Relaxed point defects in OCAl2 (Pna21)

Each is one defect in a periodic cell, named by the atoms that it adds and removes. Nearby atoms may have rearranged, and its site needn't be the most stable one. Unless it was free, the lattice is the bulk crystal's, which may come from another functional.

O in place of one C atom (Al32C15O17, charge +2), loosely relaxed in r2SCAN:
64
Lattice="-5.603 -6.2586 5.0731 5.603 -6.2586 5.0731 -5.603 6.2586 5.0731" pbc="T T T"
O -0.463 -0.766 2.546
Al -0.423 -3.861 4.457
Al -3.212 -2.311 4.451
Al -0.468 -0.838 4.484
Al -3.242 0.765 4.457
O 0.461 -5.483 5.077
O -5.14 -5.449 5.076
O -2.506 -3.892 5.083
O 3.234 -3.906 5.077
O -5.027 -2.303 5.102
C 0.563 -2.332 5.07
C -2.297 -0.797 5.066
O -5.145 0.731 5.076
O -2.302 2.352 5.064
C -5.025 3.899 5.061
Al -2.368 -6.998 6.985
Al 3.257 -6.98 6.992
Al -5.154 -5.458 7.013
Al 0.453 -5.404 7.013
Al -2.388 -3.992 7.017
Al 3.204 -3.944 7.002
Al 0.448 -2.373 6.993
Al -2.339 -0.727 6.994
Al -5.154 0.87 7.017
Al -2.335 2.324 7.034
Al -5.157 3.874 6.99
Al -5.112 -2.339 7.12
C -6.151 -3.879 7.456
O -3.248 -8.606 7.605
O -0.376 -7.05 7.641
C -3.373 -5.502 7.647
C 2.248 -5.466 7.61
C -0.582 -3.9 7.582
O -3.282 -2.348 7.557
O -6.004 -0.772 7.573
O -0.464 -0.754 7.609
C -3.347 0.799 7.588
C -6.184 2.364 7.614
O 2.292 -8.612 7.652
Al -6.055 -3.882 9.437
Al -3.249 -8.564 9.525
Al -0.431 -7.032 9.506
Al -0.461 -3.858 9.509
Al -0.435 -0.847 9.541
Al -8.866 0.721 9.483
Al -3.26 0.726 9.513
Al -0.524 -10.171 9.639
Al -3.243 -5.555 9.568
Al -8.821 -2.293 9.553
Al -3.216 -2.314 9.554
Al -6.026 -0.811 9.553
C -2.18 -7.104 10.141
C -5.043 -2.373 10.067
C -7.825 -0.759 10.133
C -2.236 -0.784 10.137
O -5.221 -5.473 10.15
O -2.351 -3.918 10.153
Al -5.152 -2.39 11.995
Al -2.346 -7.023 12.058
Al -5.19 -5.393 12.105
Al -2.373 -3.975 12.083
C -3.374 -5.503 12.63
O -3.24 -8.61 12.691
C -6.136 -3.833 12.787

O in place of one Al atom (Al31C16O17, charge -6, atomic moments summing to 0.4 μB), loosely relaxed in r2SCAN:
64
Lattice="-5.603 -6.2586 5.0731 5.603 -6.2586 5.0731 -5.603 6.2586 5.0731" pbc="T T T"
Al 0.421 -2.339 1.906
Al -2.19 2.25 2.047
O -0.479 -0.879 2.621
O 3.204 -3.92 4.274
Al -0.357 -3.887 4.426
Al -3.146 -2.289 4.364
Al -0.414 -0.808 4.457
Al -3.283 0.721 4.525
O -2.303 -3.906 5.046
O 0.621 -5.278 5.114
C 0.563 -2.329 5.05
C -2.212 -0.785 5.083
O -5.234 0.722 5.062
C -5.119 3.928 5.062
O -2.838 2.31 5.292
Al -2.445 -6.907 6.911
Al 0.503 -5.477 6.926
Al 3.395 -6.939 6.973
Al -2.288 -3.916 7.021
Al 0.485 -2.425 6.961
Al -2.319 -0.799 6.981
Al -5.255 0.692 7.036
Al -5.265 -4.551 7.144
Al -2.57 2.222 7.157
Al 0.416 -8.609 7.324
C -3.485 -5.338 7.538
O 2.765 -8.586 7.602
O -3.332 -8.524 7.563
O -0.643 -6.891 7.568
C -0.473 -3.972 7.568
O -0.42 -0.823 7.568
O -6.319 -0.649 7.571
C -3.472 0.573 7.55
C -6.05 2.326 7.582
C 2.273 -5.526 7.667
O -2.787 -2.35 7.744
O -5.279 -2.933 7.889
C -6.544 -3.546 8.542
Al -6.176 -1.572 9.163
C 0.582 -8.641 9.361
Al -8.764 0.713 9.384
Al -3.317 0.702 9.439
Al -0.506 -10.231 9.5
Al -3.234 -8.578 9.548
Al -0.481 -7.091 9.465
Al -3.273 -5.486 9.482
Al -0.426 -3.874 9.483
Al -3.193 -2.212 9.543
Al -0.413 -0.807 9.518
Al -8.888 -2.333 9.562
C -2.27 -7.018 10.048
O -2.275 -3.898 10.105
C -7.817 -0.818 10.089
C -2.178 -0.67 10.127
O -5.017 -5.584 10.209
Al -5.917 -3.864 10.353
C -4.848 -2.214 10.473
Al -2.398 -7 11.981
Al -2.231 -3.908 12.027
Al -5.1 -5.509 12.234
C -6.267 -4.031 12.306
C -3.26 -5.384 12.547
O -3.462 -8.367 12.773
O -5.041 -5.534 14.609
